Relaxed structures from a DFT study of interstitial O in amorphous InGaZnO4 of low density (5.24 g/cm³)

They can include metastable forms and reference structures, such as a clean host or a free molecule. Learned potentials proposed many of the starting structures, and made any amorphous part.

A periodic cell (Ga24In24O97Zn24), relaxed in r2SCAN:
169
Lattice="13.4749 0 0 0 13.4749 0 0 0 13.4749" pbc="T T T"
O 8.259 3.638 0.051
In 7.064 5.452 0.178
O 9.399 12.266 0.177
O 2.832 5.509 0.338
O 10.653 1.504 0.415
O 5.548 7.22 0.428
Zn 12.087 5.925 0.541
O 12.93 0.203 0.612
O 1.363 8.9 0.579
Zn 10.576 8.871 0.918
O 11.637 4.057 0.976
O 2.3 0.702 1.071
In 1.445 6.928 1.155
O 10.757 7.015 1.327
O 8.778 9.435 1.347
In 9.608 2.98 1.502
Zn 0.348 10.223 1.475
O 1.497 3.704 1.795
Ga 0.626 13.302 1.923
O 12.105 9.502 2.031
Zn 8.888 12.813 1.952
Zn 11.32 0.73 2.095
O 7.654 5.978 2.053
O 1.343 11.642 2.231
O 13.248 6.255 2.263
Zn 5.208 6.887 2.268
O 7.283 11.686 2.359
O 5.256 4.923 2.459
Zn 9.488 6.072 2.468
O 9.264 1.075 2.592
In 13.089 3.957 2.596
O 2.978 6.821 2.571
In 3.253 4.522 2.72
Ga 2.831 1.167 2.794
Ga 8.42 10.25 2.903
O 12.364 12.854 3.105
O 9.469 4.112 3.204
O 11.989 2.183 3.281
In 11.895 7.655 3.327
O 3.734 13.04 3.328
O 9.727 11.507 3.42
O 1.181 0.66 3.5
O 3.646 2.574 3.519
In 7.096 4.581 3.539
In 11.821 10.941 3.637
O 6.77 2.596 3.83
Ga 6.339 12.219 3.8
O 10.146 6.83 4.069
O 5.078 7.466 4.13
O 4.947 13.437 4.069
Zn 8.3 1.541 4.21
In 1.665 11.947 4.311
Ga 3.256 7.114 4.358
O 8.13 9.257 4.429
O 0.308 10.276 4.436
O 5.621 10.685 4.477
Zn 5.149 2.002 4.584
O 13.078 4.288 4.634
O 11.2 9.307 4.642
In 10.905 3.348 4.792
O 2.901 5.321 4.758
In 12.653 0.575 4.883
O 7.551 13.131 4.968
O 13.053 7.324 5.149
O 7.733 5.653 5.229
In 6.273 8.695 5.239
Zn 9.363 12.174 5.294
O 2.344 8.292 5.359
Ga 0.562 8.836 5.527
O 9.344 2.276 5.599
Ga 9.655 9.214 5.571
Ga 9.488 6.182 5.723
Ga 12.66 5.672 5.831
O 10.925 13.133 5.773
O 2.919 11.601 5.928
O 0.608 12.914 5.908
O 10.916 5.064 6.024
Ga 4.635 11.099 5.962
O 12.204 2.107 6.22
Zn 0.321 3.145 6.334
Ga 3.176 4.542 6.37
O 5.51 1.438 6.473
O 5.001 4.294 6.537
Ga 6.769 0.111 6.635
O 4.721 9.394 6.63
O 9.392 10.713 6.631
O 2.271 2.927 6.687
O 9.738 7.786 6.653
O 5.788 12.068 7.045
In 10.202 1.134 7.078
In 6.722 5.53 7.079
O 6.837 7.747 7.067
O 0.057 4.88 7.217
Zn 2.883 8.796 7.163
O 0.933 9.268 7.324
In 1.868 12.563 7.497
Ga 5.562 2.859 7.639
O 8.2 0.336 7.72
O 8.777 5.674 7.811
O 7.222 3.493 7.856
O 2.703 5.571 7.854
Zn 8.618 7.591 8.193
Zn 5.581 8.592 8.267
Ga 2.606 2.365 8.45
Zn 10.055 10.852 8.376
O 10.181 2.824 8.479
Ga 8.813 4.028 8.634
Ga 1.075 5.08 8.708
O 2.277 0.627 8.841
O 3.653 8.277 8.846
O 3.533 11.642 8.796
Ga 5.349 11.746 8.822
O 4.338 2.796 9.036
O 5.968 6 9.039
O 10.433 0.115 9.058
In 0.123 9.802 9.065
O 0.667 11.844 9.193
In 3.968 6.29 9.345
O 1.42 3.394 9.42
O 6.016 10.109 9.391
O 11.677 10.598 9.414
Zn 12.322 12.79 9.496
Ga 8.338 13.223 9.483
O 12.733 1.234 9.63
O 0.407 6.423 9.68
O 8.803 11.441 9.749
O 6.378 12.96 9.71
Ga 11.023 1.831 9.762
O 8.706 8.614 9.76
Ga 7.656 10.089 10.2
O 8.378 4.338 10.395
In 2.507 12.464 10.436
Zn 0.571 2.12 10.634
Zn 7.016 5.739 10.641
Zn 3.699 9.133 10.633
O 3.277 5.181 10.921
O 13.459 8.93 11.024
Zn 5.636 0.488 11.112
O 8.42 0.625 11.138
In 4.544 3.486 11.152
O 5.026 7.869 11.193
Ga 0.697 7.018 11.31
O 2.59 10.528 11.323
O 6.136 2.234 11.495
O 10.512 2.28 11.456
In 8.185 2.721 11.638
Zn 9.113 8.097 11.608
In 11.817 10.357 11.551
O 11.771 12.556 11.554
O 1.266 0.189 11.758
O 2.301 7.825 11.772
O 3.937 13.383 11.753
O 7.465 9.812 12.018
O 5.735 5.011 12.093
O 7.853 6.805 12.125
O 0.086 3.015 12.239
In 10.097 0.204 12.331
Ga 1.42 9.538 12.322
O 3.026 2.646 12.366
In 4.075 6.489 12.478
Zn 6.416 8.276 12.509
O 10.373 9.275 12.459
Ga 13.334 12.788 12.58
Ga 2.765 0.882 12.79
O 0.045 10.935 12.832
Zn 11.835 2.776 12.925
O 0.19 6.145 12.869
In 1.592 4.022 13.125
Zn 8.617 10.613 13.279

A periodic cell (Ga24In24O97Zn24), relaxed in HSE06:
169
Lattice="13.4749 0 0 0 13.4749 0 0 0 13.4749" pbc="T T T"
O 8.288 3.629 0.036
In 7.112 5.459 0.137
O 9.363 12.29 0.148
O 2.774 5.536 0.266
O 10.697 1.502 0.41
O 5.548 7.183 0.414
Zn 12.051 5.943 0.532
O 1.43 8.893 0.555
O 12.948 0.131 0.66
Zn 10.585 8.875 0.897
O 11.639 4.068 0.969
O 2.303 0.693 1.095
In 1.411 6.92 1.124
O 10.73 7.026 1.344
O 8.796 9.46 1.338
Zn 0.382 10.197 1.437
In 9.622 2.96 1.489
O 1.503 3.726 1.836
Zn 8.88 12.815 1.936
O 7.646 5.91 2.029
O 12.135 9.492 2.009
Ga 0.661 13.268 1.958
Zn 11.367 0.739 2.103
Zn 5.164 6.863 2.247
O 13.229 6.258 2.257
O 1.334 11.599 2.289
O 7.288 11.681 2.365
Zn 9.478 6.038 2.471
O 9.288 1.071 2.571
In 13.075 3.98 2.59
O 5.209 4.927 2.56
O 2.921 6.769 2.565
Ga 2.861 1.124 2.821
In 3.225 4.507 2.825
Ga 8.431 10.253 2.897
O 9.497 4.079 3.185
O 12.37 12.845 3.166
O 12.02 2.192 3.282
In 11.867 7.636 3.309
O 3.828 13.047 3.292
O 9.734 11.512 3.411
O 1.229 0.591 3.54
In 7.077 4.572 3.537
O 3.628 2.554 3.552
In 11.819 10.915 3.595
O 6.785 2.594 3.803
Ga 6.366 12.222 3.81
O 5.003 13.46 4.019
O 10.143 6.79 4.067
O 5.028 7.539 4.084
Zn 8.32 1.548 4.186
Ga 3.226 7.137 4.332
O 8.102 9.259 4.412
In 1.597 11.926 4.364
O 11.135 9.286 4.549
O 0.247 10.284 4.51
O 5.622 10.714 4.501
Zn 5.171 1.994 4.568
O 13.069 4.309 4.619
In 10.92 3.336 4.781
O 2.896 5.354 4.804
In 12.622 0.543 4.936
O 7.571 13.132 4.98
O 13.006 7.33 5.149
O 7.73 5.615 5.227
In 6.236 8.721 5.21
O 2.31 8.297 5.345
Zn 9.382 12.161 5.293
Ga 0.53 8.817 5.547
Ga 9.635 9.191 5.54
O 9.362 2.273 5.582
Ga 9.482 6.159 5.712
Ga 12.636 5.674 5.827
O 10.902 13.149 5.834
O 2.923 11.681 5.926
O 10.907 5.042 6.02
Ga 4.621 11.128 5.971
O 0.581 12.91 5.963
O 12.216 2.115 6.207
Zn 0.326 3.166 6.314
Ga 3.169 4.569 6.408
O 5.535 1.462 6.468
Ga 6.776 0.121 6.632
O 4.99 4.33 6.58
O 9.733 7.771 6.623
O 4.689 9.417 6.614
O 9.419 10.685 6.609
O 2.278 2.95 6.707
O 6.818 7.756 7.012
In 10.167 1.157 7.092
In 6.727 5.543 7.073
O 5.774 12.098 7.052
O 0.064 4.897 7.197
Zn 2.869 8.766 7.158
O 0.912 9.212 7.346
In 1.885 12.615 7.516
Ga 5.564 2.874 7.639
O 8.185 0.357 7.74
O 8.771 5.682 7.811
O 7.216 3.516 7.86
O 2.683 5.592 7.883
Zn 8.614 7.604 8.159
Zn 5.578 8.604 8.234
Zn 10.053 10.846 8.363
Ga 2.615 2.387 8.466
O 10.174 2.835 8.483
Ga 8.809 4.041 8.632
Ga 1.046 5.094 8.708
O 3.672 8.248 8.826
O 3.543 11.687 8.804
Ga 5.359 11.761 8.829
O 2.282 0.654 8.864
O 4.351 2.799 9.043
O 5.992 6.051 9.023
In 0.113 9.849 9.043
O 10.43 0.141 9.066
O 0.681 11.864 9.187
In 3.995 6.273 9.336
O 1.421 3.415 9.418
O 6.028 10.116 9.359
O 11.682 10.633 9.411
Zn 12.322 12.814 9.51
Ga 8.341 13.229 9.495
O 12.722 1.255 9.665
O 0.304 6.361 9.712
O 8.708 8.63 9.728
O 8.798 11.446 9.724
O 6.391 12.945 9.745
Ga 11.01 1.845 9.768
Ga 7.655 10.096 10.182
O 8.372 4.323 10.393
In 2.514 12.454 10.451
Zn 0.553 2.178 10.631
Zn 7.021 5.737 10.631
Zn 3.676 9.097 10.615
O 3.347 5.152 10.9
O 13.457 8.962 10.98
O 8.455 0.639 11.141
Zn 5.654 0.451 11.168
In 4.575 3.461 11.168
O 5.012 7.857 11.205
Ga 0.644 7.036 11.294
O 2.599 10.52 11.31
O 6.151 2.208 11.513
O 10.519 2.301 11.46
In 11.832 10.359 11.539
In 8.188 2.717 11.637
Zn 9.123 8.116 11.572
O 11.783 12.555 11.578
O 2.275 7.813 11.703
O 1.287 0.147 11.796
O 3.95 13.339 11.785
O 7.472 9.803 11.996
O 5.764 4.992 12.094
O 7.868 6.816 12.109
In 10.118 0.217 12.339
O 0.128 3.018 12.28
Ga 1.431 9.52 12.294
O 3.08 2.601 12.403
O 10.393 9.28 12.435
In 4.08 6.466 12.459
Zn 6.41 8.269 12.5
Ga 13.346 12.765 12.604
Ga 2.783 0.836 12.816
O 0.051 10.911 12.826
Zn 11.839 2.817 12.908
O 0.108 6.272 12.874
In 1.659 3.933 13.191
Zn 8.598 10.623 13.272

A periodic cell (Ga24In24O97Zn24, charge -1, net moment 1 μB), relaxed in r2SCAN:
169
Lattice="13.4749 0 0 0 13.4749 0 0 0 13.4749" pbc="T T T"
O 8.258 3.662 0.049
In 7.059 5.467 0.178
O 9.412 12.278 0.165
O 2.822 5.557 0.283
O 10.616 1.531 0.41
O 5.537 7.22 0.431
O 1.373 8.885 0.547
O 12.871 0.21 0.568
Zn 12.067 5.943 0.55
Zn 10.527 8.857 0.926
O 11.624 4.075 0.972
O 2.267 0.686 1.077
In 1.446 6.916 1.179
O 10.702 7.001 1.321
O 8.737 9.454 1.343
Zn 0.286 10.214 1.357
In 9.606 3.011 1.515
O 1.487 3.792 1.786
Zn 8.891 12.823 1.943
Ga 0.533 13.354 1.931
O 12.078 9.48 2
Zn 11.247 0.747 2.104
O 7.598 5.973 2.077
O 1.124 11.649 2.231
O 13.222 6.277 2.269
Zn 5.188 6.836 2.269
O 7.287 11.734 2.361
O 5.23 4.875 2.491
Zn 9.435 6.088 2.489
O 9.22 1.095 2.577
In 13.08 3.936 2.597
O 2.977 6.774 2.59
In 3.252 4.425 2.797
Ga 2.772 1.023 2.875
Ga 8.402 10.275 2.907
O 12.278 12.886 3.097
O 11.883 2.247 3.241
O 9.407 4.122 3.221
In 11.888 7.652 3.334
O 3.339 12.78 3.322
O 0.98 0.913 3.402
O 9.745 11.501 3.397
O 3.647 2.45 3.515
In 7.076 4.542 3.568
In 11.852 10.935 3.592
Ga 6.356 12.275 3.814
O 6.737 2.562 3.878
O 10.146 6.819 4.078
O 5.092 7.431 4.141
Zn 8.288 1.526 4.224
In 1.719 11.785 4.296
Ga 3.271 7.083 4.372
O 8.16 9.231 4.407
O 0.306 10.206 4.442
O 5.703 10.66 4.42
O 5.035 13.312 4.493
Zn 5.138 1.823 4.593
O 13.107 4.275 4.635
O 11.211 9.31 4.613
In 10.887 3.342 4.797
O 2.909 5.288 4.788
In 12.715 0.577 4.855
O 7.673 13.119 4.993
O 7.744 5.627 5.248
O 13.041 7.297 5.171
In 6.285 8.708 5.213
Zn 9.438 12.175 5.282
O 2.368 8.276 5.362
Ga 0.582 8.779 5.547
O 9.349 2.256 5.611
Ga 9.674 9.209 5.552
Ga 9.494 6.176 5.736
Ga 12.672 5.64 5.842
O 0.741 12.93 5.816
O 11.006 13.111 5.802
Ga 4.701 11.216 5.854
O 10.922 5.049 6.024
O 2.894 11.325 6.017
O 12.228 2.095 6.195
Zn 0.347 3.129 6.315
Ga 3.189 4.539 6.412
Ga 6.799 0.126 6.609
O 5.552 1.467 6.552
O 5.009 4.336 6.611
O 9.771 7.789 6.648
O 4.819 9.487 6.6
O 9.423 10.706 6.618
O 2.29 2.917 6.702
O 5.825 12.086 7.05
In 10.228 1.114 7.075
In 6.738 5.556 7.102
O 6.873 7.758 7.05
Zn 2.951 9.066 7.082
O 0.056 4.843 7.234
O 0.945 9.268 7.324
In 1.904 12.523 7.469
O 8.217 0.349 7.734
Ga 5.587 2.885 7.683
O 8.808 5.695 7.823
O 7.237 3.538 7.911
O 2.682 5.562 7.882
Zn 8.639 7.619 8.182
Zn 5.606 8.627 8.22
Zn 10.059 10.867 8.365
Ga 2.622 2.346 8.46
O 10.203 2.831 8.474
Ga 8.848 4.049 8.649
Ga 1.068 5.048 8.732
O 2.304 0.598 8.808
O 3.668 8.343 8.78
O 3.551 11.629 8.817
Ga 5.367 11.75 8.805
O 10.465 0.118 9.051
O 4.344 2.786 9.066
O 5.971 6.055 9.051
In 0.123 9.804 9.053
O 0.672 11.846 9.164
In 3.96 6.36 9.313
O 1.439 3.365 9.443
O 6.025 10.115 9.396
O 11.677 10.592 9.4
Zn 12.34 12.799 9.48
Ga 8.326 13.233 9.487
O 12.758 1.243 9.627
O 0.331 6.346 9.713
O 8.811 11.453 9.747
O 6.379 12.955 9.735
Ga 11.046 1.836 9.753
O 8.719 8.628 9.761
Ga 7.663 10.1 10.201
O 8.41 4.366 10.413
In 2.512 12.484 10.427
Zn 7.019 5.748 10.639
Zn 3.727 9.197 10.561
Zn 0.579 2.113 10.668
O 3.296 5.214 10.88
O 13.445 8.922 11.003
Zn 5.622 0.516 11.105
O 8.437 0.644 11.133
In 4.537 3.51 11.151
O 5.018 7.927 11.197
Ga 0.674 7.006 11.307
O 2.591 10.544 11.31
O 10.534 2.285 11.446
O 6.143 2.256 11.49
In 11.807 10.353 11.532
O 11.775 12.551 11.53
In 8.194 2.735 11.64
Zn 9.109 8.106 11.61
O 1.262 0.2 11.748
O 2.288 7.828 11.695
O 3.929 13.406 11.757
O 7.468 9.823 12.018
O 5.735 5.031 12.086
O 7.845 6.823 12.131
In 10.118 0.217 12.323
O 0.088 3.025 12.26
Ga 1.435 9.513 12.281
O 3.024 2.655 12.369
In 4.068 6.525 12.444
Zn 6.41 8.294 12.523
O 10.368 9.28 12.46
Ga 13.335 12.785 12.567
Ga 2.756 0.89 12.817
O 0.045 10.925 12.795
Zn 11.835 2.782 12.938
O 0.167 6.166 12.882
In 1.598 4.044 13.125
Zn 8.617 10.633 13.276

A periodic cell (Ga24In24O97Zn24, charge -1, net moment 1 μB), relaxed in HSE06:
169
Lattice="13.4749 0 0 0 13.4749 0 0 0 13.4749" pbc="T T T"
O 8.334 3.677 0.059
In 7.142 5.459 0.128
O 9.358 12.31 0.137
O 2.68 5.583 0.158
O 10.689 1.553 0.374
O 5.528 7.177 0.396
Zn 11.949 6.071 0.474
O 1.481 8.918 0.539
O 12.856 0.08 0.657
O 11.597 4.197 0.829
Zn 10.529 8.931 0.907
O 2.246 0.683 1.148
In 1.376 6.933 1.11
O 8.736 9.513 1.332
Zn 0.338 10.208 1.326
O 10.617 7.079 1.366
In 9.74 3.04 1.532
O 1.484 3.78 1.836
Zn 8.857 12.839 1.922
O 12.111 9.501 1.971
Ga 0.537 13.335 2.014
Zn 11.286 0.763 2.106
O 7.486 6.015 2.065
O 13.154 6.307 2.223
Zn 5.392 6.77 2.269
O 1.071 11.624 2.337
O 7.269 11.749 2.384
O 9.255 1.094 2.541
In 13.033 4.086 2.51
Zn 9.332 6.147 2.507
O 5.195 4.844 2.599
O 2.83 6.666 2.576
In 3.213 4.448 2.899
Ga 8.398 10.301 2.908
Ga 2.722 1.039 2.96
O 11.697 2.503 2.987
O 9.297 4.167 3.174
O 12.232 12.923 3.222
In 11.831 7.648 3.306
O 9.745 11.514 3.399
O 3.3 12.793 3.39
O 0.933 0.906 3.479
In 11.858 10.923 3.546
O 3.594 2.465 3.585
In 7.088 4.485 3.556
Ga 6.343 12.281 3.841
O 6.73 2.522 3.88
O 5.05 7.519 4.042
O 10.11 6.817 4.084
Zn 8.296 1.505 4.174
Ga 3.247 7.119 4.289
O 8.141 9.219 4.376
In 1.732 11.737 4.373
O 11.161 9.303 4.524
O 0.246 10.247 4.54
O 5.713 10.669 4.46
O 5.016 13.32 4.481
Zn 5.124 1.822 4.601
O 13.134 4.306 4.567
In 10.925 3.318 4.763
O 2.936 5.347 4.848
In 12.721 0.412 5.033
O 7.671 13.114 5.014
O 13.003 7.304 5.137
O 7.737 5.586 5.239
In 6.273 8.693 5.182
O 2.345 8.306 5.297
Zn 9.447 12.147 5.29
O 9.391 2.226 5.549
Ga 0.555 8.761 5.546
Ga 9.661 9.162 5.511
Ga 9.489 6.138 5.728
Ga 12.674 5.636 5.798
Ga 4.715 11.168 5.905
O 0.8 12.884 5.913
O 10.932 5.02 5.97
O 10.979 13.077 5.967
O 12.286 2.106 6.068
O 2.92 11.319 6.073
Zn 0.41 3.158 6.19
Ga 3.202 4.577 6.453
Ga 6.778 0.123 6.612
O 5.55 1.473 6.568
O 9.793 7.759 6.621
O 4.813 9.429 6.585
O 9.43 10.652 6.587
O 2.329 2.938 6.713
O 5.013 4.362 6.668
O 6.892 7.746 6.997
In 10.123 1.124 7.097
In 6.757 5.552 7.093
Zn 2.945 8.96 7.066
O 5.815 12.087 7.08
O 0.089 4.846 7.169
O 0.933 9.162 7.339
In 1.998 12.54 7.538
Ga 5.595 2.889 7.694
O 8.172 0.364 7.768
O 8.825 5.681 7.808
O 7.247 3.54 7.906
O 2.673 5.58 7.921
Zn 8.661 7.614 8.149
Zn 5.627 8.591 8.205
Zn 10.066 10.872 8.328
O 10.209 2.838 8.445
Ga 2.642 2.363 8.472
Ga 8.851 4.049 8.649
Ga 1.037 5.052 8.708
O 3.693 8.294 8.764
Ga 5.406 11.743 8.845
O 2.333 0.622 8.862
O 3.594 11.671 8.872
O 6.012 6.111 9.029
In 0.123 9.862 8.999
O 10.432 0.148 9.073
O 4.367 2.783 9.085
O 0.719 11.859 9.175
In 3.999 6.324 9.325
O 1.439 3.378 9.423
O 6.069 10.093 9.355
O 11.699 10.671 9.373
Zn 12.335 12.806 9.499
Ga 8.346 13.234 9.519
O 12.745 1.244 9.644
Ga 11.035 1.846 9.742
O 0.229 6.262 9.733
O 8.752 8.625 9.731
O 8.824 11.447 9.716
O 6.413 12.916 9.808
Ga 7.692 10.088 10.173
O 8.404 4.339 10.407
In 2.539 12.468 10.486
Zn 0.562 2.159 10.642
Zn 7.029 5.737 10.627
Zn 3.683 9.127 10.551
O 3.39 5.154 10.873
O 13.446 8.979 10.922
Zn 5.663 0.453 11.206
O 8.479 0.657 11.156
In 4.593 3.461 11.179
O 4.993 7.875 11.195
Ga 0.599 7.055 11.254
O 2.623 10.529 11.321
O 10.537 2.336 11.416
O 6.18 2.211 11.531
In 11.83 10.359 11.502
O 2.25 7.82 11.613
Zn 9.133 8.122 11.584
O 11.792 12.555 11.56
In 8.218 2.738 11.67
O 1.297 0.146 11.826
O 3.965 13.333 11.844
O 7.478 9.796 11.985
O 5.785 4.993 12.092
O 7.875 6.826 12.109
In 10.147 0.236 12.343
O 0.145 3.011 12.284
Ga 1.451 9.498 12.258
O 3.124 2.571 12.442
In 4.073 6.474 12.444
O 10.398 9.297 12.43
Zn 6.398 8.267 12.492
Ga 13.345 12.756 12.612
O 0.052 10.895 12.786
Ga 2.79 0.811 12.892
Zn 11.82 2.887 12.854
O 13.473 6.476 12.871
In 1.695 3.872 13.22
Zn 8.565 10.662 13.26

A periodic cell (Ga24In24O97Zn24, charge -1, net moment 1 μB), relaxed in r2SCAN:
169
Lattice="13.4749 0 0 0 13.4749 0 0 0 13.4749" pbc="T T T"
O 8.403 3.681 0.106
O 2.708 5.406 0.154
In 7.144 5.455 0.152
O 9.475 12.237 0.176
Zn 11.924 6.056 0.421
O 5.498 7.21 0.379
O 10.991 1.349 0.498
O 1.508 8.827 0.479
O 2.909 12.78 0.62
O 11.557 4.189 0.847
Zn 10.466 8.906 0.887
O 13.444 13.433 0.878
In 1.383 6.815 1.007
O 3.111 1.531 1.057
O 10.607 7.058 1.34
O 8.72 9.555 1.331
Zn 0.279 10.002 1.289
In 9.804 2.862 1.556
Ga 1.455 12.788 1.742
Zn 8.889 12.907 1.887
O 1.452 3.784 1.961
O 12.045 9.498 1.958
Zn 12.052 0.716 2.064
O 7.578 6.023 2.061
O 13.163 6.311 2.2
Zn 5.177 6.82 2.211
O 8.743 1.22 2.317
O 7.247 11.792 2.325
In 12.978 4.136 2.521
O 5.198 4.879 2.54
Zn 9.434 5.981 2.47
O 2.862 6.706 2.511
O 1.149 11.165 2.5
Ga 3.426 1.089 2.849
In 3.206 4.488 2.94
Ga 8.355 10.384 2.886
O 11.764 2.408 2.966
O 9.348 4.042 3.218
O 1.936 0.117 3.319
In 11.806 7.625 3.274
O 4.978 0.317 3.542
In 7.09 4.582 3.533
In 11.734 10.908 3.539
O 9.677 11.653 3.458
O 12.357 12.894 3.548
Ga 6.187 12.443 3.65
O 3.532 2.623 3.835
O 4.947 7.578 4.006
Zn 8.168 1.541 4.092
O 10.268 6.532 4.072
Ga 3.137 7.2 4.256
O 10.871 9.244 4.323
O 8.004 9.274 4.321
O 6.796 2.789 4.389
O 5.516 10.886 4.386
In 1.327 11.865 4.487
O 12.979 4.27 4.599
Zn 5.12 2.059 4.743
In 10.892 3.292 4.73
O 2.841 5.444 4.849
O 13.39 10.329 4.853
O 7.457 13.176 4.968
In 6.159 8.783 5.116
O 7.727 5.705 5.202
O 12.897 7.297 5.186
O 9.64 1.743 5.304
O 2.221 8.396 5.254
Zn 9.206 12.184 5.346
In 12.254 0.227 5.443
Ga 9.502 9.187 5.494
Ga 0.422 8.762 5.626
Ga 9.487 6.111 5.728
Ga 12.547 5.61 5.84
Ga 4.585 11.182 5.918
O 2.88 11.732 5.885
O 10.834 4.902 6.121
O 0.58 13.016 6.096
O 12.175 2.091 6.227
Zn 0.326 3.102 6.28
Ga 3.139 4.596 6.417
O 4.653 9.448 6.518
O 10.706 12.813 6.536
Ga 6.721 0.128 6.647
O 5.401 1.4 6.599
O 4.97 4.361 6.588
O 9.746 7.764 6.559
O 9.203 10.637 6.571
O 2.268 2.961 6.716
O 6.811 7.809 6.94
In 6.715 5.587 7.025
O 5.774 12.067 7.038
Zn 2.858 8.771 7.088
O 0.055 4.84 7.164
In 9.972 1.245 7.252
O 0.915 9.104 7.401
In 2.002 12.683 7.543
Ga 5.591 2.909 7.633
O 8.095 0.417 7.809
O 7.286 3.495 7.766
O 8.754 5.731 7.807
O 2.633 5.627 7.883
Zn 8.62 7.671 8.102
Zn 10.187 11.291 8.093
Zn 5.595 8.66 8.151
Ga 2.629 2.436 8.487
O 10.171 2.919 8.555
Ga 8.776 4.122 8.679
Ga 1.006 5.067 8.706
O 3.711 8.291 8.744
O 3.582 11.661 8.766
Ga 5.397 11.749 8.828
O 2.356 0.699 8.91
O 4.375 2.865 9.022
O 6.017 6.024 8.997
In 0.126 9.956 9.016
O 10.351 0.266 9.243
O 0.762 11.936 9.194
In 4.011 6.311 9.288
O 6.076 10.104 9.326
O 1.388 3.402 9.433
O 11.722 10.869 9.353
O 8.893 11.455 9.626
Zn 12.391 12.885 9.592
Ga 8.377 13.242 9.582
O 0.17 6.308 9.675
O 8.678 8.558 9.736
O 12.754 1.311 9.762
O 6.468 12.89 9.751
Ga 11.053 1.938 9.857
Ga 7.743 10.11 10.1
O 8.347 4.375 10.43
In 2.578 12.448 10.444
Zn 6.996 5.802 10.643
Zn 3.703 9.093 10.553
Zn 0.748 2.086 10.761
O 3.38 5.166 10.829
O 13.427 9.009 10.913
Zn 5.815 0.502 11.125
In 4.603 3.485 11.097
Ga 0.571 7.052 11.212
O 5.011 7.834 11.156
O 8.418 0.624 11.272
O 2.624 10.491 11.261
O 6.204 2.265 11.498
In 11.823 10.418 11.51
O 10.51 2.359 11.556
O 2.248 7.775 11.572
Zn 9.116 8.135 11.584
O 4.134 13.28 11.604
In 8.228 2.768 11.72
O 11.88 12.615 11.668
O 1.376 0.163 11.792
O 7.484 9.823 11.935
O 3.028 2.436 12.03
O 5.776 4.998 12.109
O 7.858 6.846 12.13
Ga 1.451 9.476 12.226
In 10.163 0.238 12.399
O 0.219 2.91 12.418
In 4.047 6.436 12.432
O 10.395 9.302 12.411
Zn 6.391 8.29 12.463
Ga 0 12.769 12.659
Ga 3.069 0.702 12.797
O 13.416 6.517 12.829
O 0.098 10.885 12.819
Zn 11.899 2.852 12.922
Zn 8.548 10.678 13.229
In 1.892 3.514 13.415
